Relaxed structures: Pna21 CdP2(110) on R-3 BaSnF6(11-20)

2 cells of CdP2(110) on 4 of BaSnF6(11-20), with [001] along [1-10-4]; the film is strained by +4.2% and +1.7% in the plane and −2.5% along its normal. The learned potential PET-MAD placed the film on the substrate, for up to three pairs of terminations. DFT then relaxed up to 6 Å on each side of the interface, with the rest of the substrate held and the rest of the film rigid, and the same atoms of each slab alone.

The interface (20 Ba, 32 Cd, 120 F, 64 P and 20 Sn atoms), relaxed in r2SCAN+rVV10:
256
Lattice="8.5382 6.3382 0 -10.9806 6.3382 0 0 0 50.4" pbc="T T F"
F 0.851 2.129 7.064
F -5.25 8.467 7.064
F -0.37 8.467 7.064
F 4.509 8.467 7.064
F -6.449 3.863 7.373
F -1.569 3.863 7.373
F 3.311 3.863 7.373
F -2.79 10.201 7.373
F -3.837 4.99 8.051
F 1.042 4.99 8.051
F 5.922 4.99 8.051
F -0.179 11.329 8.051
Sn -3.077 3.184 8.415
Sn 1.802 3.184 8.415
Sn -4.298 9.522 8.415
Sn 0.581 9.522 8.415
Ba -6.084 6.325 8.637
Ba -1.204 6.325 8.637
Ba 3.676 6.325 8.637
Ba -2.425 12.664 8.637
F -2.262 1.412 8.853
F -8.363 7.75 8.853
F -3.484 7.75 8.853
F 1.396 7.75 8.853
F -4.569 2.666 9.624
F 0.311 2.666 9.624
F -5.79 9.004 9.624
F -0.91 9.004 9.624
F -2.153 4.037 9.975
F 2.727 4.037 9.975
F -3.374 10.375 9.975
F 1.505 10.375 9.975
F -9.478 5.479 10.735
F -4.598 5.479 10.735
F 0.281 5.479 10.735
F 5.161 5.479 10.735
F -0.87 0.502 11.156
F -6.971 6.84 11.156
F -2.091 6.84 11.156
F 2.789 6.84 11.156
F 1.764 1.794 11.806
F -4.337 8.132 11.806
F 0.543 8.132 11.806
F 5.422 8.132 11.806
Ba -0.621 3.169 12.171
Ba 4.259 3.169 12.171
Ba -1.842 9.507 12.171
Ba 3.038 9.507 12.171
Sn -8.54 6.334 12.252
Sn -3.66 6.334 12.252
Sn 1.22 6.334 12.252
Sn 6.1 6.334 12.252
F -2.982 4.525 12.651
F 1.898 4.525 12.651
F -4.203 10.863 12.651
F 0.676 10.863 12.651
F -5.235 5.825 13.323
F -0.356 5.825 13.323
F 4.524 5.825 13.323
F -1.577 12.163 13.323
F -1.488 0.873 13.738
F -7.589 7.211 13.738
F -2.71 7.211 13.738
F 2.17 7.211 13.738
F 0.878 2.297 14.395
F -5.223 8.635 14.395
F -0.343 8.635 14.395
F 4.536 8.635 14.395
F -6.356 3.682 14.81
F -1.476 3.682 14.81
F 3.403 3.682 14.81
F -2.698 10.02 14.81
F -8.609 4.983 15.481
F -3.729 4.983 15.481
F 1.15 4.983 15.481
F 6.03 4.983 15.481
Ba 0 0 15.896
Sn -3.05 3.169 15.896
Sn 1.829 3.169 15.896
Ba -6.101 6.338 15.896
Ba -1.221 6.338 15.896
Ba 3.658 6.338 15.896
Sn -4.272 9.507 15.896
Sn 0.608 9.507 15.896
F -8.472 7.694 16.311
F -3.593 7.694 16.311
F 1.287 7.694 16.311
F 6.167 7.694 16.311
F 0.255 2.656 16.983
F -5.846 8.994 16.983
F -0.966 8.994 16.983
F 3.914 8.994 16.983
F -6.979 4.042 17.398
F -2.099 4.042 17.398
F 2.781 4.042 17.398
F -3.32 10.38 17.398
F -4.612 5.466 18.054
F 0.267 5.466 18.054
F 5.147 5.466 18.054
F -0.954 11.804 18.054
F -0.866 0.513 18.47
F -6.967 6.851 18.47
F -2.087 6.851 18.47
F 2.793 6.851 18.47
F -3.119 1.814 19.141
F 1.761 1.814 19.141
F -4.34 8.152 19.141
F 0.54 8.152 19.141
Sn -8.55 6.345 19.537
Sn -3.655 6.343 19.54
Sn 1.212 6.345 19.541
Sn 6.103 6.345 19.536
Ba -5.487 3.172 19.568
Ba -0.607 3.18 19.617
Ba -6.702 9.508 19.578
Ba -1.834 9.515 19.63
F -7.867 4.548 19.977
F -2.975 4.546 19.974
F 1.898 4.55 19.97
F -4.201 10.885 19.98
F -5.225 5.822 20.624
F 4.544 5.83 20.637
F -10.119 5.856 20.63
F -0.348 5.851 20.645
F -7.597 7.211 21.036
F 2.154 7.219 21.045
F -2.728 7.184 21.068
F 7.036 7.194 21.057
F -3.918 2.365 21.672
F 0.902 2.308 21.771
F -0.363 8.626 21.832
F -5.135 8.654 21.76
F 3.347 3.63 22.077
F 2.121 9.992 22.139
F -1.527 3.754 22.227
F -2.762 10.085 22.219
F -0.192 11.303 22.812
F 1.074 4.977 22.866
F 5.925 4.918 23.027
F -3.821 4.967 22.985
Ba -6.155 6.329 23.077
Ba 3.633 6.355 23.1
Ba -0.028 0.07 23.235
Sn -3.079 3.146 23.293
Sn 1.848 3.184 23.298
Ba -1.227 6.341 23.286
Sn 0.598 9.536 23.318
Sn -4.263 9.469 23.35
F 6.203 7.678 23.639
F -8.425 7.71 23.709
F -3.464 7.695 23.729
F 1.277 7.719 23.759
F 3.863 8.773 24.171
F 0.283 2.638 24.317
F -5.795 8.694 24.307
F -0.938 9.05 24.432
F 2.896 4.275 24.549
F -7.059 4.323 24.659
F -3.32 10.388 24.827
F -2.237 3.969 24.86
Cd -1.695 10.519 26.715
P 0.405 0.304 26.923
P -5.157 3.337 26.939
P -0.873 6.514 26.877
P 4.654 3.577 27.064
P 6.746 6.769 27.14
Cd -5.877 7.502 27.073
Cd -2.607 2.86 27.308
P 2.446 3.583 27.3
Cd 1.633 5.981 27.522
P -5.291 5.26 27.926
P -1.061 8.436 27.871
P -1.731 5.075 28.374
P 2.52 8.258 28.443
P -9.545 6.88 28.88
P -5.279 10.15 28.993
P 6.131 6.001 29.104
P 1.836 2.719 29.199
P -3.576 5.879 29.217
P 0.636 9.023 29.209
Cd -7.555 5.278 29.304
Cd -3.279 8.496 29.305
Cd -0.137 4.129 30.183
Cd 4.144 7.305 30.195
Cd 3.875 3.119 30.746
Cd 8.154 6.28 30.688
P -1.106 2.296 31.734
Cd -4.054 5.092 31.654
P 3.163 5.465 31.734
P -6.614 5.567 31.707
Cd 0.215 8.261 31.654
P -2.345 8.736 31.707
P -3.311 2.613 31.921
P 0.958 5.782 31.921
P -6.847 7.579 32.49
P -2.578 10.748 32.49
P -3.317 7.236 33.041
P 0.952 10.405 33.041
P -0.121 2.729 33.616
P 4.148 5.898 33.616
P 0.28 4.935 33.804
P -5.145 8.062 33.844
P 4.55 8.104 33.804
P -0.876 11.231 33.844
Cd -9.058 7.514 33.9
Cd -4.789 10.683 33.9
Cd -1.701 6.343 34.814
Cd 2.568 9.512 34.814
Cd -1.958 2.108 35.37
Cd 2.311 5.277 35.37
Cd -5.589 7.267 36.278
P -8.15 7.742 36.332
Cd -1.32 10.436 36.278
P -3.881 10.911 36.332
P -2.642 4.471 36.358
P 1.627 7.64 36.358
P -4.846 4.788 36.545
P -0.577 7.957 36.545
P 2.598 3.415 37.114
P 6.867 6.585 37.114
P -9.121 6.242 37.665
P -4.852 9.411 37.665
P -1.656 4.904 38.241
P 2.613 8.073 38.241
P -5.524 3.941 38.428
P -1.255 7.11 38.428
P 0.031 0.729 38.468
Cd 0.388 3.351 38.524
P 4.3 3.898 38.468
Cd 4.657 6.52 38.524
Cd -7.485 5.368 39.437
Cd -3.215 8.537 39.437
Cd -3.524 4.343 40.008
Cd 0.745 7.512 40.008
Cd 3.809 3.038 40.853
P 1.262 3.579 40.942
Cd 8.078 6.207 40.853
P 5.532 6.748 40.942
P -4.133 6.697 41.012
P 0.136 9.866 41.012
P -6.336 6.929 41.207
P -2.067 10.098 41.207
P -3.195 2.431 41.714
P 1.074 5.601 41.714
P 0.143 2.121 42.229
P 4.412 5.29 42.229
Cd -1.315 5.417 42.702
Cd 2.954 8.586 42.702
P -3.22 7.058 42.949
P 1.049 10.227 42.949
P -6.814 6.007 43.171
Cd -8.95 7.222 43.194
P -2.545 9.176 43.171
Cd -4.681 10.391 43.194
P -1.619 2.846 43.251
P 2.65 6.015 43.251

The strained slab of Pna21 CdP2(110) alone (32 Cd and 64 P atoms), relaxed in r2SCAN+rVV10:
96
Lattice="8.5382 6.3382 0 -10.9806 6.3382 0 0 0 30.24" pbc="T T F"
P -5.182 3.357 6.923
P -0.913 6.527 6.923
P 0.397 0.393 7.029
P 4.666 3.562 7.029
Cd -5.895 7.48 7.062
Cd -1.628 10.649 7.061
P 2.464 3.624 7.253
P 6.734 6.793 7.253
Cd -2.667 2.839 7.519
Cd 1.602 6.009 7.519
P -5.332 5.263 7.953
P -1.064 8.433 7.953
P -1.756 5.106 8.45
P 2.513 8.276 8.451
P -9.559 6.964 8.987
P -5.29 10.133 8.987
P 1.846 2.811 9.188
P 6.115 5.98 9.189
P -3.622 5.882 9.259
P 0.646 9.05 9.258
Cd -7.576 5.32 9.354
Cd -3.308 8.49 9.355
Cd -0.145 4.151 10.227
Cd 4.123 7.32 10.228
Cd 3.869 3.139 10.762
Cd 8.138 6.308 10.762
Cd -4.069 5.11 11.692
P -6.63 5.585 11.745
Cd 0.2 8.28 11.692
P -2.361 8.754 11.745
P -1.121 2.314 11.771
P 3.148 5.483 11.771
P -3.326 2.631 11.959
P 0.943 5.8 11.959
P -6.862 7.597 12.527
P -2.593 10.766 12.527
P -3.332 7.254 13.079
P 0.937 10.423 13.079
P -0.136 2.747 13.654
P 4.133 5.917 13.654
P 0.265 4.953 13.841
P 4.534 8.122 13.841
Cd -9.073 7.532 13.938
P -5.16 8.08 13.881
Cd -4.804 10.701 13.938
P -0.891 11.249 13.881
Cd -1.716 6.362 14.851
Cd 2.553 9.531 14.851
Cd -1.973 2.127 15.408
Cd 2.296 5.296 15.408
Cd -5.604 7.285 16.316
Cd -1.335 10.454 16.316
P -2.657 4.489 16.395
P 1.612 7.658 16.395
P -8.165 7.76 16.369
P -3.896 10.929 16.369
P -4.861 4.806 16.583
P -0.592 7.975 16.583
P 2.583 3.434 17.151
P 6.852 6.603 17.151
P -9.137 6.26 17.703
P -4.867 9.429 17.703
P -1.671 4.922 18.278
P 2.598 8.091 18.278
P 0.016 0.748 18.505
P 4.285 3.917 18.505
P -5.539 3.959 18.465
P -1.27 7.128 18.465
Cd 0.372 3.369 18.562
Cd 4.641 6.538 18.562
Cd -7.5 5.386 19.475
Cd -3.231 8.556 19.475
Cd -3.539 4.361 20.046
Cd 0.73 7.53 20.046
Cd 3.794 3.056 20.891
Cd 8.063 6.225 20.891
P 1.247 3.597 20.979
P -4.149 6.715 21.049
P 5.516 6.766 20.979
P 0.12 9.884 21.049
P -6.351 6.947 21.244
P -2.082 10.116 21.244
P -3.21 2.45 21.752
P 1.059 5.619 21.752
P 0.128 2.139 22.266
P 4.397 5.308 22.266
Cd -1.33 5.435 22.74
Cd 2.939 8.604 22.74
P -3.235 7.076 22.987
P 1.034 10.245 22.987
P -6.83 6.025 23.208
Cd -8.965 7.24 23.232
P -2.561 9.194 23.208
Cd -4.696 10.409 23.232
P -1.634 2.864 23.288
P 2.635 6.033 23.288
